Relaxed structures from a DFT study of these cases:
- the etch step (*Ge)(*Si)SiF2 + F2(g) → (*Si)SiF3 + *GeF (F2 breaking the Si-Ge back bond; once the site has reacted with 1 F2) on Si0.5Ge0.5(100)-(2×1), with one F on each dimer atom
- the etch step F2(g) → F (on a further Ge) + F (on its neighbour Ge and a further Ge), with the surface's Ge-Ge parted (the first reaction of F2 near the Si-Ge back bond of (*Ge)(*Si)SiF2; once the site has reacted with 1 F2) on Si0.5Ge0.5(100)-(2×1), with one F on each dimer atom

They can include metastable forms and reference structures, such as a clean host or a free molecule. Learned potentials proposed many of the starting structures, and made any amorphous part.

A slab (F10Ge28H16Si28), relaxed in r2SCAN+rVV10 with the first 32 atoms held:
82
Lattice="11.0667 0 0 0 11.0667 0 0 0 25" pbc="T T F"
H 3.598 0.842 6.015
H 9.121 0.841 6.005
H 4.704 1.916 6.021
H 10.257 1.954 6.036
H 0.807 3.582 6.037
H 6.372 3.599 6.016
H 1.93 4.685 6.029
H 7.483 4.721 6.046
H 9.133 6.326 6.044
H 3.584 6.371 6
H 4.724 7.489 6.036
H 10.237 7.505 6.044
H 0.831 9.102 6.049
H 6.342 9.119 6.042
H 1.928 10.234 6.016
H 7.467 10.225 6.018
Ge 2.767 0 6.959
Ge 8.3 0 6.959
Si 0 2.767 6.959
Ge 5.533 2.767 6.959
Ge 2.767 5.533 6.959
Si 8.3 5.533 6.959
Si 0 8.3 6.959
Si 5.533 8.3 6.959
Si 1.383 1.383 8.343
Ge 6.917 1.383 8.343
Si 4.15 4.15 8.343
Ge 9.683 4.15 8.343
Si 1.383 6.917 8.343
Si 6.917 6.917 8.343
Ge 4.15 9.683 8.343
Ge 9.683 9.683 8.343
Si 2.74 2.798 9.672
Si 0.037 5.519 9.701
Ge 5.532 5.533 9.725
Ge 2.745 8.285 9.741
Si 8.27 8.287 9.684
Si 5.542 11.065 9.71
Ge 0.001 0.042 9.771
Ge 8.333 2.738 9.786
Ge 4.136 1.401 11.025
Ge 9.656 6.887 11.027
Si 1.364 4.123 11.087
Si 6.936 4.157 11.067
Si 1.397 9.699 11.082
Ge 6.915 9.675 11.111
Si 9.71 1.402 11.228
Ge 4.152 6.923 11.208
Ge 5.559 2.809 12.434
Si 8.25 5.518 12.409
Ge 11.053 8.315 12.409
Si 2.775 11.065 12.387
Si 0.056 2.776 12.543
Ge 2.7 5.477 12.565
Si 5.547 8.343 12.57
Ge 8.329 11.034 12.6
Si 1.422 1.295 13.825
Si 6.96 6.912 13.804
Si 4.116 9.755 13.832
Ge 6.802 1.348 13.941
Ge 4.166 4.112 13.943
Ge 9.709 4.263 13.852
Ge 1.315 6.946 13.948
Si 9.775 9.649 13.927
Ge 3.248 2.172 15.114
Ge 8.803 7.795 15.086
Ge 2.258 8.888 15.068
Si 0.501 10.61 15.097
Si 4.979 0.417 15.154
Ge 8.462 2.634 15.169
Si 5.545 5.621 15.152
Si 10.552 6.059 15.175
F 9.722 1.395 15.317
F 4.599 6.609 15.96
F 6.423 4.797 16.188
F 0.293 10.895 16.646
F 5.362 11.063 16.639
F 2.758 2.587 16.733
F 10.882 5.625 16.669
F 8.26 8.203 16.691
F 2.674 8.572 16.728
F 8.227 2.958 16.838

A slab (F12Ge28H16Si28), relaxed in r2SCAN+rVV10 with the first 32 atoms held:
84
Lattice="11.0667 0 0 0 11.0667 0 0 0 25" pbc="T T F"
H 3.598 0.842 6.015
H 9.121 0.841 6.005
H 4.704 1.916 6.021
H 10.257 1.954 6.036
H 0.807 3.582 6.037
H 6.372 3.599 6.016
H 1.93 4.685 6.029
H 7.483 4.721 6.046
H 9.133 6.326 6.044
H 3.584 6.371 6
H 4.724 7.489 6.036
H 10.237 7.505 6.044
H 0.831 9.102 6.049
H 6.342 9.119 6.042
H 1.928 10.234 6.016
H 7.467 10.225 6.018
Ge 2.767 0 6.959
Ge 8.3 0 6.959
Si 0 2.767 6.959
Ge 5.533 2.767 6.959
Ge 2.767 5.533 6.959
Si 8.3 5.533 6.959
Si 0 8.3 6.959
Si 5.533 8.3 6.959
Si 1.383 1.383 8.343
Ge 6.917 1.383 8.343
Si 4.15 4.15 8.343
Ge 9.683 4.15 8.343
Si 1.383 6.917 8.343
Si 6.917 6.917 8.343
Ge 4.15 9.683 8.343
Ge 9.683 9.683 8.343
Si 5.539 0.002 9.712
Si 2.74 2.799 9.671
Si 0.039 5.52 9.701
Ge 5.531 5.533 9.724
Ge 2.746 8.282 9.744
Si 8.27 8.287 9.682
Ge 0.003 0.04 9.769
Ge 8.331 2.738 9.786
Ge 4.132 1.407 11.031
Ge 9.659 6.892 11.023
Si 1.371 4.126 11.089
Si 6.93 4.156 11.066
Si 1.398 9.698 11.082
Ge 6.912 9.672 11.106
Si 9.713 1.401 11.223
Ge 4.152 6.916 11.213
Ge 5.549 2.82 12.446
Si 8.256 5.515 12.396
Ge 11.053 8.317 12.411
Si 2.774 11.063 12.389
Si 0.062 2.775 12.536
Ge 2.705 5.47 12.583
Si 5.55 8.336 12.568
Ge 8.331 11.031 12.588
Si 1.424 1.298 13.827
Ge 9.714 4.262 13.835
Si 6.972 6.902 13.795
Si 4.112 9.745 13.829
Ge 6.802 1.34 13.921
Si 9.774 9.656 13.927
Ge 4.17 4.115 13.989
Ge 1.314 6.948 13.953
Si 4.991 0.4 15.143
Ge 3.255 2.148 15.13
Ge 8.442 2.649 15.137
Ge 8.8 7.8 15.08
Ge 2.249 8.895 15.071
Si 0.497 10.617 15.1
Si 5.483 5.719 15.163
Si 10.541 6.06 15.164
F 9.687 1.432 15.431
F 4.478 6.838 15.687
F 6.213 5.073 16.409
F 0.29 10.896 16.65
F 5.384 11.041 16.624
F 10.858 5.621 16.662
F 8.251 8.2 16.685
F 2.635 8.6 16.743
F 2.759 2.461 16.767
F 8.072 3.11 16.751
F 2.305 5.318 17.146
F 3.598 5.06 17.617

A slab (F10Ge28H16Si28), relaxed in r2SCAN+rVV10 with the first 32 atoms held:
82
Lattice="11.0667 0 0 0 11.0667 0 0 0 27.5" pbc="T T F"
H 3.598 0.842 6.015
H 9.121 0.841 6.005
H 4.704 1.916 6.021
H 10.257 1.954 6.036
H 0.807 3.582 6.037
H 6.372 3.599 6.017
H 1.93 4.685 6.029
H 7.483 4.721 6.046
H 9.133 6.326 6.044
H 3.584 6.371 6
H 4.724 7.489 6.036
H 10.237 7.505 6.044
H 0.831 9.102 6.049
H 6.342 9.119 6.042
H 1.928 10.234 6.017
H 7.467 10.225 6.018
Ge 2.767 0 6.959
Ge 8.3 0 6.959
Si 0 2.767 6.959
Ge 5.533 2.767 6.959
Ge 2.767 5.533 6.959
Si 8.3 5.533 6.959
Si 0 8.3 6.959
Si 5.533 8.3 6.959
Si 1.383 1.383 8.343
Ge 6.917 1.383 8.343
Si 4.15 4.15 8.343
Ge 9.683 4.15 8.343
Si 1.383 6.917 8.343
Si 6.917 6.917 8.343
Ge 4.15 9.683 8.343
Ge 9.683 9.683 8.343
Si 2.74 2.798 9.672
Si 0.037 5.519 9.701
Ge 5.532 5.533 9.725
Ge 2.745 8.285 9.741
Si 8.27 8.287 9.684
Si 5.542 11.065 9.71
Ge 0.001 0.042 9.771
Ge 8.333 2.738 9.786
Ge 4.136 1.401 11.025
Ge 9.656 6.887 11.027
Si 1.364 4.123 11.087
Si 6.936 4.157 11.067
Si 1.397 9.699 11.082
Ge 6.915 9.675 11.111
Si 9.71 1.402 11.228
Ge 4.152 6.923 11.208
Ge 5.559 2.809 12.434
Si 8.25 5.518 12.409
Ge 11.053 8.315 12.409
Si 2.775 11.065 12.387
Si 0.056 2.776 12.543
Ge 2.7 5.477 12.565
Si 5.547 8.343 12.57
Ge 8.329 11.034 12.6
Si 1.422 1.295 13.825
Si 6.96 6.912 13.804
Si 4.116 9.755 13.832
Ge 6.802 1.348 13.941
Ge 4.166 4.112 13.943
Ge 9.709 4.263 13.852
Ge 1.315 6.946 13.948
Si 9.775 9.649 13.927
Ge 3.248 2.172 15.114
Ge 8.803 7.795 15.086
Ge 2.258 8.888 15.068
Si 0.501 10.61 15.097
Si 4.979 0.417 15.154
Ge 8.462 2.634 15.169
Si 5.545 5.621 15.152
Si 10.552 6.059 15.175
F 9.722 1.395 15.317
F 4.599 6.609 15.96
F 6.423 4.797 16.188
F 0.293 10.895 16.646
F 5.362 11.063 16.639
F 2.758 2.587 16.733
F 10.882 5.625 16.669
F 8.26 8.203 16.691
F 2.674 8.572 16.728
F 8.227 2.958 16.838

A slab (F12Ge28H16Si28), relaxed in r2SCAN+rVV10 with the first 32 atoms held:
84
Lattice="11.0667 0 0 0 11.0667 0 0 0 27.5" pbc="T T F"
H 3.598 0.842 6.015
H 9.121 0.841 6.005
H 4.704 1.916 6.021
H 10.257 1.954 6.036
H 0.807 3.582 6.037
H 6.372 3.599 6.016
H 1.93 4.685 6.029
H 7.483 4.721 6.046
H 9.133 6.326 6.044
H 3.584 6.371 6
H 4.724 7.489 6.036
H 10.237 7.505 6.044
H 0.831 9.102 6.049
H 6.342 9.119 6.042
H 1.928 10.234 6.016
H 7.467 10.225 6.018
Ge 2.767 0 6.959
Ge 8.3 0 6.959
Si 0 2.767 6.959
Ge 5.533 2.767 6.959
Ge 2.767 5.533 6.959
Si 8.3 5.533 6.959
Si 0 8.3 6.959
Si 5.533 8.3 6.959
Si 1.383 1.383 8.343
Ge 6.917 1.383 8.343
Si 4.15 4.15 8.343
Ge 9.683 4.15 8.343
Si 1.383 6.917 8.343
Si 6.917 6.917 8.343
Ge 4.15 9.683 8.343
Ge 9.683 9.683 8.343
Si 2.741 2.798 9.672
Si 0.036 5.519 9.7
Ge 5.533 5.533 9.726
Ge 2.745 8.285 9.74
Si 8.27 8.287 9.685
Si 5.543 11.064 9.71
Ge 0 0.042 9.771
Ge 8.332 2.739 9.785
Ge 4.137 1.401 11.025
Ge 9.656 6.887 11.028
Si 1.364 4.122 11.086
Si 6.936 4.157 11.068
Si 1.397 9.698 11.08
Ge 6.916 9.675 11.112
Si 9.708 1.402 11.228
Ge 4.152 6.924 11.207
Ge 5.56 2.809 12.435
Si 8.25 5.518 12.41
Ge 11.053 8.315 12.408
Si 2.776 11.063 12.385
Si 0.054 2.777 12.541
Ge 2.698 5.48 12.562
Si 5.547 8.344 12.57
Ge 8.329 11.035 12.603
Si 1.42 1.293 13.818
Si 6.959 6.913 13.805
Si 4.117 9.757 13.832
Ge 6.803 1.351 13.947
Ge 4.163 4.115 13.939
Ge 9.71 4.263 13.854
Ge 1.315 6.947 13.948
Si 9.777 9.649 13.927
Ge 3.244 2.175 15.103
Ge 8.804 7.795 15.087
Ge 2.26 8.888 15.069
Si 0.503 10.611 15.098
Si 4.975 0.422 15.157
Ge 8.468 2.632 15.175
Si 5.561 5.603 15.152
Si 10.553 6.059 15.177
F 9.727 1.388 15.294
F 4.642 6.567 16.015
F 6.467 4.745 16.138
F 5.348 0.006 16.645
F 0.297 10.901 16.646
F 2.731 2.597 16.715
F 10.883 5.625 16.67
F 8.26 8.204 16.691
F 2.685 8.563 16.725
F 8.262 2.937 16.851
F 3.283 2.778 19.156
F 3.509 2.893 20.533

A slab (F12Ge28H16Si28), relaxed in r2SCAN+rVV10 with the first 32 atoms held:
84
Lattice="11.0667 0 0 0 11.0667 0 0 0 27.5" pbc="T T F"
H 3.598 0.842 6.015
H 9.121 0.841 6.005
H 4.704 1.916 6.021
H 10.257 1.954 6.036
H 0.807 3.582 6.037
H 6.372 3.599 6.017
H 1.93 4.685 6.029
H 7.483 4.721 6.046
H 9.133 6.326 6.044
H 3.584 6.371 6
H 4.724 7.489 6.036
H 10.237 7.505 6.044
H 0.831 9.102 6.049
H 6.342 9.119 6.042
H 1.928 10.234 6.017
H 7.467 10.225 6.018
Ge 2.767 0 6.959
Ge 8.3 0 6.959
Si 0 2.767 6.959
Ge 5.533 2.767 6.959
Ge 2.767 5.533 6.959
Si 8.3 5.533 6.959
Si 0 8.3 6.959
Si 5.533 8.3 6.959
Si 1.383 1.383 8.343
Ge 6.917 1.383 8.343
Si 4.15 4.15 8.343
Ge 9.683 4.15 8.343
Si 1.383 6.917 8.343
Si 6.917 6.917 8.343
Ge 4.15 9.683 8.343
Ge 9.683 9.683 8.343
Si 5.541 0.001 9.71
Si 2.74 2.8 9.673
Si 0.04 5.519 9.7
Ge 5.529 5.533 9.725
Ge 2.745 8.283 9.742
Si 8.272 8.287 9.684
Ge 0.002 0.039 9.771
Ge 8.332 2.738 9.785
Ge 4.135 1.405 11.027
Ge 9.664 6.89 11.025
Si 1.368 4.127 11.091
Si 6.93 4.155 11.064
Si 1.396 9.693 11.085
Ge 6.914 9.675 11.107
Si 9.712 1.402 11.224
Ge 4.146 6.918 11.211
Ge 5.552 2.816 12.443
Si 8.255 5.515 12.392
Ge 11.06 8.307 12.422
Si 2.776 11.064 12.383
Si 0.057 2.778 12.538
Ge 2.697 5.478 12.586
Si 5.545 8.339 12.561
Ge 8.33 11.035 12.592
Si 1.424 1.298 13.819
Ge 9.706 4.264 13.84
Si 6.97 6.91 13.781
Si 4.116 9.75 13.824
Ge 6.804 1.347 13.933
Si 9.774 9.655 13.923
Ge 4.167 4.117 13.972
Ge 1.312 6.941 13.985
Si 4.989 0.405 15.146
Ge 3.256 2.154 15.113
Si 5.552 5.653 15.15
Ge 8.794 7.804 15.074
Ge 2.256 8.905 15.072
Si 0.496 10.62 15.094
Ge 8.458 2.639 15.16
Si 10.522 6.056 15.182
F 9.719 1.406 15.331
F 4.627 6.71 15.892
F 6.397 4.862 16.235
F 0.291 10.903 16.643
F 5.37 11.052 16.631
F 10.759 5.602 16.686
F 8.234 8.204 16.676
F 2.68 8.673 16.749
F 2.761 2.482 16.755
F 8.199 2.985 16.821
F 2.463 4.856 17.053
F 2.346 6.253 17.229

A slab (F12Ge28H16Si28), relaxed in r2SCAN+rVV10 with the first 32 atoms held:
84
Lattice="11.0667 0 0 0 11.0667 0 0 0 25" pbc="T T F"
H 3.598 0.842 6.015
H 9.121 0.841 6.005
H 4.704 1.916 6.021
H 10.257 1.954 6.036
H 0.807 3.582 6.037
H 6.372 3.599 6.016
H 1.93 4.685 6.029
H 7.483 4.721 6.046
H 9.133 6.326 6.044
H 3.584 6.371 6
H 4.724 7.489 6.036
H 10.237 7.505 6.044
H 0.831 9.102 6.049
H 6.342 9.119 6.042
H 1.928 10.234 6.016
H 7.467 10.225 6.018
Ge 2.767 0 6.959
Ge 8.3 0 6.959
Si 0 2.767 6.959
Ge 5.533 2.767 6.959
Ge 2.767 5.533 6.959
Si 8.3 5.533 6.959
Si 0 8.3 6.959
Si 5.533 8.3 6.959
Si 1.383 1.383 8.343
Ge 6.917 1.383 8.343
Si 4.15 4.15 8.343
Ge 9.683 4.15 8.343
Si 1.383 6.917 8.343
Si 6.917 6.917 8.343
Ge 4.15 9.683 8.343
Ge 9.683 9.683 8.343
Si 2.731 2.806 9.664
Si 0.028 5.528 9.726
Ge 5.535 5.532 9.725
Ge 2.752 8.283 9.746
Si 8.271 8.283 9.686
Si 5.549 11.045 9.685
Ge 0.001 0.043 9.77
Ge 8.332 2.75 9.788
Ge 4.093 1.337 10.958
Si 1.401 4.148 11.113
Si 6.916 4.149 11.079
Ge 9.606 6.873 11.069
Si 1.386 9.686 11.079
Ge 6.932 9.689 11.101
Si 9.722 1.419 11.223
Ge 4.196 6.952 11.215
Ge 5.537 2.696 12.326
Ge 11.043 8.312 12.408
Si 2.755 11.055 12.389
Si 0.061 2.805 12.542
Si 8.178 5.512 12.482
Ge 2.755 5.533 12.602
Si 5.582 8.383 12.582
Ge 8.343 11.05 12.591
Si 1.419 1.317 13.821
Ge 4.141 3.93 13.839
Si 4.115 9.769 13.834
Ge 6.789 1.34 13.908
Ge 9.703 4.269 13.854
Si 6.971 6.997 13.892
Si 9.813 9.703 13.921
Ge 1.319 6.967 13.957
F 5.574 4.518 14.786
Ge 8.353 2.718 15.135
Ge 8.881 7.857 15.071
Ge 2.255 8.909 15.071
Si 0.518 10.646 15.105
Si 4.999 0.402 15.174
Ge 3.238 2.112 15.163
Si 10.561 6.068 15.17
F 4.085 6.393 15.522
F 9.543 1.518 15.634
Si 5.626 6.715 15.78
F 5.558 8.238 16.236
F 7.798 3.364 16.63
F 0.298 10.951 16.647
F 5.413 0.014 16.655
F 10.879 5.637 16.666
F 8.387 8.211 16.705
F 2.655 8.587 16.734
F 2.729 2.588 16.753
F 6.162 5.885 16.989
